Relaxed surfaces of RuSi2 (Cmce)

Miller indices refer to the conventional cell with roughly a = 10.1 Å, b = 8.1 Å, c = 8.2 Å. A slab's termination, or an adsorbate's site, needn't be the most stable one. Unless it was free, the lattice is the bulk crystal's, which may come from another functional.

A (110) slab (16 Ru and 32 Si atoms), relaxed in r2SCAN:
48
Lattice="6.4787 0 0 0 8.1725 0 0 0 26.087" pbc="T T F"
Si 3.835 2.287 7.454
Si 0.657 3.617 7.505
Si 0.99 7.715 7.693
Si 4.321 5.937 7.872
Ru 6.001 1.517 7.981
Ru 3.352 0.04 8.168
Ru 2.777 4.13 8.545
Si 1.817 1.838 8.746
Ru 0.148 5.634 8.707
Si 5.129 3.73 8.94
Si 5.434 7.703 9.257
Si 2.346 6.373 9.41
Si 6.28 1.837 10.358
Si 3.196 0.45 10.506
Si 3.463 4.549 10.82
Si 0.311 6.338 10.995
Ru 2.011 2.588 11.078
Ru 5.838 4.081 11.248
Ru 5.284 0 11.681
Si 4.328 2.252 11.913
Ru 2.625 6.675 11.866
Si 1.166 0.455 12.098
Si 1.442 4.543 12.443
Si 4.841 5.922 12.559
Si 2.311 2.25 13.529
Si 5.71 3.63 13.644
Si 5.985 7.717 13.989
Ru 4.526 1.498 14.221
Si 2.823 5.92 14.174
Ru 1.868 0 14.406
Ru 1.313 4.091 14.839
Ru 5.141 5.585 15.009
Si 0.362 1.834 15.092
Si 3.689 3.623 15.267
Si 3.956 7.723 15.581
Si 0.871 6.335 15.729
Si 4.806 1.799 16.677
Si 1.717 0.47 16.83
Si 2.023 4.442 17.147
Si 5.335 6.334 17.341
Ru 0.525 2.538 17.38
Ru 4.375 4.042 17.542
Ru 3.799 8.132 17.919
Ru 1.151 6.656 18.106
Si 2.831 2.235 18.215
Si 6.162 0.457 18.394
Si 0.016 4.555 18.582
Si 3.317 5.886 18.633

A (101) slab (32 Ru and 64 Si atoms), relaxed in r2SCAN:
96
Lattice="8.0709 0 0 0 13.0208 0 0 0 26.2316" pbc="T T F"
Si 1.797 1.325 7.462
Si 0.477 4.711 7.541
Si 6.274 7.835 7.462
Si 7.594 11.222 7.541
Si 4.459 5.054 7.722
Si 3.612 11.565 7.722
Si 6.28 1.87 7.984
Ru 2.531 3.539 8.006
Si 1.791 8.381 7.984
Ru 5.54 10.049 8.006
Ru 4.036 0.907 8.201
Ru 4.035 7.417 8.201
Ru 8.066 0.313 8.596
Ru 0.004 6.823 8.596
Si 2.26 5.899 8.734
Si 5.811 12.409 8.734
Ru 6.544 4.191 8.787
Ru 1.527 10.702 8.787
Si 0.366 2.705 8.976
Si 7.705 9.215 8.976
Si 4.474 3.018 9.299
Si 3.597 9.528 9.299
Si 5.846 6.4 9.501
Si 2.225 12.911 9.501
Si 2.253 3.856 10.387
Si 5.818 10.367 10.387
Si 4.444 0.784 10.554
Si 3.627 7.294 10.554
Si 0.392 1.027 10.871
Si 7.679 7.537 10.871
Si 5.849 4.391 11.095
Ru 1.541 6.077 11.11
Si 2.222 10.902 11.095
Ru 6.53 12.587 11.11
Ru 0.022 3.434 11.305
Ru 8.049 9.944 11.305
Ru 4.046 2.883 11.748
Ru 4.025 9.393 11.748
Ru 2.501 0.235 11.942
Ru 5.57 6.746 11.942
Si 6.278 1.91 11.957
Si 1.793 8.42 11.957
Si 3.637 5.283 12.169
Si 4.434 11.794 12.169
Si 7.676 5.54 12.493
Si 0.395 12.05 12.493
Si 1.812 2.475 12.652
Si 6.259 8.986 12.652
Si 1.812 6.403 13.58
Si 6.259 12.913 13.58
Si 7.676 3.338 13.739
Si 0.395 9.849 13.739
Si 3.637 3.595 14.062
Si 4.434 10.105 14.062
Si 1.793 0.457 14.275
Ru 5.57 2.132 14.29
Si 6.278 6.968 14.275
Ru 2.501 8.642 14.29
Ru 4.046 5.995 14.484
Ru 4.025 12.505 14.484
Ru 0.022 5.444 14.927
Ru 8.049 11.954 14.927
Ru 1.541 2.801 15.121
Si 5.849 4.486 15.136
Ru 6.53 9.311 15.121
Si 2.222 10.997 15.136
Si 7.679 1.341 15.36
Si 0.392 7.851 15.36
Si 3.627 1.584 15.677
Si 4.444 8.094 15.677
Si 2.253 5.022 15.845
Si 5.818 11.532 15.845
Si 5.846 2.478 16.731
Si 2.225 8.988 16.731
Si 4.474 5.86 16.933
Si 3.597 12.371 16.933
Si 0.366 6.173 17.256
Si 7.705 12.684 17.256
Ru 6.544 4.687 17.445
Ru 1.527 11.197 17.445
Si 2.26 2.979 17.498
Si 5.811 9.49 17.498
Ru 0.004 2.055 17.636
Ru 8.066 8.565 17.636
Ru 4.035 1.461 18.031
Ru 4.036 7.971 18.031
Si 1.791 0.497 18.248
Ru 2.531 5.339 18.225
Si 6.28 7.008 18.248
Ru 5.54 11.85 18.225
Si 4.459 3.824 18.51
Si 3.612 10.334 18.51
Si 0.477 4.167 18.69
Si 7.594 10.677 18.69
Si 6.274 1.043 18.77
Si 1.797 7.553 18.77

A (211) slab (48 Ru and 96 Si atoms), relaxed in r2SCAN:
144
Lattice="11.4861 0 0 -0.1436 15.3187 0 0 0 24.8958" pbc="T T F"
Ru 0.007 1.675 7.342
Si 1.292 3.775 7.411
Si 10.264 3.751 7.431
Si 1.238 7.619 7.513
Ru 5.639 13.888 7.539
Si 1.902 0.187 7.608
Si 9.604 0.223 7.611
Si 4.311 7.599 7.56
Si 6.538 11.676 7.629
Ru 11.349 13.965 7.563
Si 10.465 11.75 7.652
Si 3.718 4.134 7.765
Si 7.554 4.172 7.816
Si 6.634 7.95 7.83
Si 10.376 8.013 7.8
Ru 0.513 9.908 7.795
Ru 5.007 9.863 7.825
Si 4.299 0.535 7.916
Si 1.506 12.195 7.915
Si 7.079 0.569 7.956
Ru 5.628 5.67 7.974
Ru 11.421 5.773 8.03
Si 3.945 12.12 7.991
Ru 5.662 2.627 8.141
Ru 8.493 11.487 9.102
Si 10.151 2.035 9.309
Si 1.258 2.063 9.333
Ru 2.775 8.383 9.253
Ru 8.502 8.378 9.283
Si 7.172 13.61 9.298
Si 9.742 13.64 9.268
Si 3.763 6.08 9.439
Si 7.551 6.112 9.386
Si 6.64 9.966 9.513
Si 10.371 9.955 9.493
Ru 9.249 4.294 9.618
Si 7.522 2.449 9.662
Si 3.812 2.459 9.686
Ru 2.073 4.333 9.69
Si 0.832 14.025 9.704
Si 4.591 14.029 9.677
Ru 2.846 0.238 9.948
Ru 8.582 0.262 9.941
Si 1.182 6.59 9.883
Si 10.098 6.554 9.854
Si 1.455 10.432 9.861
Si 4.025 10.413 9.912
Ru 2.718 12.533 10.151
Ru 5.676 5.905 10.959
Si 4.336 8.036 11.125
Ru 5.682 2.861 11.222
Ru 11.404 2.866 11.244
Si 6.894 8.048 11.153
Si 7.166 11.85 11.212
Si 9.764 11.893 11.216
Si 0.948 0.618 11.408
Si 4.741 0.605 11.394
Si 3.79 4.405 11.413
Si 7.566 4.4 11.405
Si 1.748 8.51 11.527
Si 9.451 8.515 11.549
Ru 6.302 14.109 11.529
Si 0.803 12.316 11.636
Si 4.592 12.31 11.632
Ru 10.584 14.15 11.555
Ru 11.341 10.06 11.732
Si 7.276 1.069 11.808
Si 9.828 1.095 11.834
Si 1.176 4.885 11.845
Si 10.095 4.869 11.802
Ru 5.601 10.048 11.761
Ru 11.34 7.016 11.954
Ru 2.838 0.394 12.942
Si 1.516 2.525 13.051
Si 4.083 2.54 13.094
Si 4.35 6.315 13.062
Si 6.902 6.341 13.088
Ru 8.434 12.68 13.135
Ru 2.694 12.668 13.164
Ru 3.451 8.579 13.341
Si 1.745 10.413 13.26
Si 9.443 10.419 13.264
Si 4.584 14.214 13.347
Ru 7.732 8.62 13.367
Si 0.8 14.219 13.369
Si 6.612 3.01 13.491
Si 10.388 3.005 13.483
Si 1.744 6.792 13.488
Si 9.437 6.805 13.502
Ru 2.774 4.544 13.651
Ru 8.496 4.549 13.674
Si 4.271 10.836 13.679
Si 6.868 10.879 13.684
Si 7.14 14.68 13.743
Si 9.698 14.693 13.771
Ru 8.502 1.505 13.937
Ru 11.316 10.196 14.745
Ru 11.332 7.172 14.948
Si 1.51 0.82 15.012
Si 4.081 0.856 15.042
Ru 5.596 7.148 14.954
Si 1.093 12.297 15.035
Si 10.009 12.316 14.984
Ru 0.619 3.077 15.206
Si 6.656 4.961 15.234
Si 10.366 4.951 15.209
Si 1.716 8.704 15.192
Si 9.444 8.7 15.219
Ru 4.929 3.116 15.278
Si 3.664 12.773 15.402
Si 7.395 12.763 15.383
Si 6.627 1.298 15.509
Si 10.415 1.33 15.457
Si 1.434 5.347 15.563
Si 4.028 5.375 15.587
Si 4.292 9.089 15.627
Si 6.862 9.119 15.598
Ru 11.259 14.346 15.643
Ru 5.532 14.351 15.613
Ru 5.541 11.241 15.794
Ru 8.516 4.782 16.755
Ru 2.758 1.637 16.866
Ru 8.55 1.74 16.922
Si 7.099 6.841 16.94
Si 10.09 10.609 16.905
Si 9.879 6.875 16.98
Si 1.042 10.533 16.98
Si 6.624 3.238 17.08
Si 10.46 3.276 17.131
Ru 2.035 12.821 17.101
Ru 9.028 12.866 17.071
Si 3.658 14.716 17.096
Si 7.401 14.779 17.066
Si 3.57 10.979 17.244
Si 0.79 7.223 17.288
Si 4.574 7.187 17.284
Ru 2.686 8.763 17.333
Si 7.496 11.053 17.267
Si 9.723 15.13 17.336
Ru 8.396 8.84 17.357
Si 1.31 15.109 17.383
Si 1.4 3.635 17.485
Si 3.914 3.659 17.464
Ru 2.685 5.735 17.554
